Relaxed point defects in LaWN3 (R3c)

Each is one defect in a periodic cell, named by the atoms that it adds and removes. Nearby atoms may have rearranged, and its site needn't be the most stable one. Unless it was free, the lattice is the bulk crystal's, which may come from another functional.

One N vacancy (La16N47W16), relaxed in r2SCAN:
79
Lattice="-11.3616 0 0 17.0424 9.8395 0 -5.6808 -3.2798 -9.2829" pbc="T T T"
W -8.515 1.521 -9.151
W -2.851 1.637 -9.067
W -0.019 6.524 -9.066
W 5.706 6.57 -9.077
N -11.619 -1.566 -8.222
N -4.147 0.575 -8.224
N -3.172 3.291 -8.192
N -1.265 5.443 -8.167
N 7.238 5.995 -8.167
N -5.923 -1.685 -8.108
N -6.936 1.008 -8.13
N -1.321 1.065 -8.148
N 1.598 5.992 -8.131
La -8.509 -1.645 -7.959
La -2.829 -1.606 -8.024
N -9.845 0.683 -8.048
N 2.673 3.272 -8.05
N 4.347 5.694 -7.952
La -5.691 3.248 -7.934
La 0.002 3.211 -7.915
W 2.817 4.709 -6.926
W -11.329 -0.061 -6.771
W -5.725 -0.001 -6.783
W -2.841 4.883 -6.732
N -10.057 -1.088 -5.864
N -4.304 -1.081 -5.865
N -1.582 -0.76 -5.882
N -5.382 1.649 -5.86
N -1.579 3.818 -5.851
N 8.784 6.542 -5.859
N -7.215 -0.596 -5.822
N 6.952 4.324 -5.85
N 1.262 4.416 -5.841
N 0.158 1.577 -5.739
N 4.098 4.082 -5.679
La -8.557 1.601 -5.607
La -2.832 1.589 -5.612
La 5.741 6.524 -5.628
La 11.325 6.567 -5.63
W -2.888 -1.556 -4.424
W -5.667 3.239 -4.412
W -0.004 3.269 -4.41
W 8.508 8.177 -4.404
N 4.355 7.418 -3.707
N -8.849 0.001 -3.554
N -6.961 2.179 -3.554
N 1.535 7.119 -3.588
N -4.085 2.606 -3.538
N 1.565 2.722 -3.538
N -0.337 4.932 -3.529
N 7.236 7.114 -3.532
N 10.055 7.627 -3.5
N -3.032 -0.055 -3.415
N -1.306 2.284 -3.404
N 5.558 4.832 -3.365
La -11.394 -0.036 -3.293
La -5.709 -0.008 -3.258
La -2.856 4.861 -3.271
La 2.873 4.923 -3.29
W -8.536 1.631 -2.104
W -2.845 1.623 -2.108
W -0.017 6.504 -2.112
W 5.673 6.511 -2.103
N 1.288 5.474 -1.252
N 5.938 8.25 -1.282
N -7.277 0.542 -1.221
N -4.45 1.009 -1.217
N 1.266 1.083 -1.215
N 3.155 3.272 -1.223
N 9.784 5.913 -1.182
N 4.118 5.992 -1.186
N -1.569 0.621 -1.105
N -2.692 3.247 -1.067
N 6.987 5.62 -1.065
N 11.538 8.14 -1.104
La -5.65 3.264 -0.974
La -0.027 3.256 -0.975
La 8.495 8.159 -0.981
La 14.182 8.197 -0.943
